Relaxed structures from a DFT study of CH3CCH adsorbed on Ru(0001)

They can include metastable forms and reference structures, such as a clean host or a free molecule. Learned potentials proposed many of the starting structures, and made any amorphous part.

A slab (C3H4Ru64), relaxed in rev-vdW-DF2 with the first 32 atoms held:
71
Lattice="10.8425 0 0 -5.4212 9.3898 0 0 0 22.5" pbc="T T F"
Ru 0 1.565 6
Ru 2.711 1.565 6
Ru 5.421 1.565 6
Ru 8.132 1.565 6
Ru -1.355 3.912 6
Ru 1.355 3.912 6
Ru 4.066 3.912 6
Ru 6.777 3.912 6
Ru -2.711 6.26 6
Ru 0 6.26 6
Ru 2.711 6.26 6
Ru 5.421 6.26 6
Ru -4.066 8.607 6
Ru -1.355 8.607 6
Ru 1.355 8.607 6
Ru 4.066 8.607 6
Ru 1.355 0.783 8.138
Ru 4.066 0.783 8.138
Ru 6.777 0.783 8.138
Ru 9.487 0.783 8.138
Ru 0 3.13 8.138
Ru 2.711 3.13 8.138
Ru 5.421 3.13 8.138
Ru 8.132 3.13 8.138
Ru -1.355 5.477 8.138
Ru 1.355 5.477 8.138
Ru 4.066 5.477 8.138
Ru 6.777 5.477 8.138
Ru -2.711 7.825 8.138
Ru 0 7.825 8.138
Ru 2.711 7.825 8.138
Ru 5.421 7.825 8.138
Ru 5.428 1.564 10.244
Ru 0.009 1.558 10.272
Ru 2.706 1.569 10.256
Ru 8.15 1.57 10.259
Ru -1.344 3.918 10.271
Ru 1.36 3.915 10.272
Ru 4.082 3.901 10.279
Ru 6.776 3.901 10.278
Ru -2.701 6.255 10.27
Ru 0.006 6.26 10.257
Ru 2.714 6.255 10.271
Ru 5.428 6.254 10.264
Ru -4.058 8.607 10.265
Ru -1.347 8.607 10.273
Ru 1.362 8.606 10.274
Ru 4.073 8.607 10.264
Ru 1.37 0.78 12.33
Ru 9.481 0.781 12.329
Ru 0.002 3.124 12.329
Ru 2.685 3.151 12.327
Ru 8.173 3.154 12.325
Ru -1.352 5.491 12.329
Ru 1.361 5.491 12.326
Ru 4.079 5.464 12.329
Ru 6.768 5.465 12.33
Ru -2.733 7.808 12.33
Ru 2.737 7.812 12.329
Ru 5.424 7.82 12.323
Ru 3.986 0.756 12.404
Ru 6.862 0.762 12.4
Ru 5.422 3.153 12.391
Ru 0.006 7.888 12.394
C 5.432 1.485 13.803
C 5.417 0.06 13.932
H 5.433 2.104 14.719
H -0.029 7.694 15.236
C -0.003 8.79 15.294
H 0.906 9.082 15.845
H -0.885 9.123 15.866

A slab (C3H4Ru64), relaxed in rev-vdW-DF2 with the first 32 atoms held:
71
Lattice="10.8425 0 0 -5.4212 9.3898 0 0 0 22.5" pbc="T T F"
Ru 0 1.565 6
Ru 2.711 1.565 6
Ru 5.421 1.565 6
Ru 8.132 1.565 6
Ru -1.355 3.912 6
Ru 1.355 3.912 6
Ru 4.066 3.912 6
Ru 6.777 3.912 6
Ru -2.711 6.26 6
Ru 0 6.26 6
Ru 2.711 6.26 6
Ru 5.421 6.26 6
Ru -4.066 8.607 6
Ru -1.355 8.607 6
Ru 1.355 8.607 6
Ru 4.066 8.607 6
Ru 1.355 0.783 8.138
Ru 4.066 0.783 8.138
Ru 6.777 0.783 8.138
Ru 9.487 0.783 8.138
Ru 0 3.13 8.138
Ru 2.711 3.13 8.138
Ru 5.421 3.13 8.138
Ru 8.132 3.13 8.138
Ru -1.355 5.477 8.138
Ru 1.355 5.477 8.138
Ru 4.066 5.477 8.138
Ru 6.777 5.477 8.138
Ru -2.711 7.825 8.138
Ru 0 7.825 8.138
Ru 2.711 7.825 8.138
Ru 5.421 7.825 8.138
Ru 2.702 1.567 10.237
Ru 8.149 1.567 10.243
Ru 0.009 1.557 10.273
Ru 5.428 1.563 10.26
Ru -1.351 3.912 10.272
Ru 1.366 3.913 10.273
Ru 4.072 3.904 10.268
Ru 6.787 3.904 10.268
Ru 0.006 6.247 10.261
Ru -2.699 6.258 10.273
Ru 2.715 6.258 10.276
Ru 5.428 6.254 10.265
Ru -4.056 8.608 10.275
Ru -1.349 8.616 10.265
Ru 1.364 8.614 10.264
Ru 4.071 8.607 10.277
Ru 1.345 0.777 12.329
Ru 9.51 0.78 12.329
Ru 0.002 3.13 12.329
Ru 2.717 3.122 12.326
Ru 5.43 3.139 12.331
Ru 8.132 3.117 12.33
Ru -1.354 5.462 12.332
Ru 1.363 5.461 12.33
Ru 4.073 5.467 12.332
Ru 6.774 5.469 12.329
Ru -2.731 7.798 12.338
Ru 2.742 7.8 12.338
Ru 5.426 7.819 12.33
Ru 4.074 0.772 12.393
Ru 6.774 0.775 12.4
Ru 0.001 7.828 12.394
C -0.658 9.128 14.041
C 0.736 9.095 14.07
H -1.289 8.844 14.898
H 2.548 8.281 14.979
C 1.577 8.722 15.261
H 7.221 0.24 15.846
H 1.044 8.007 15.911
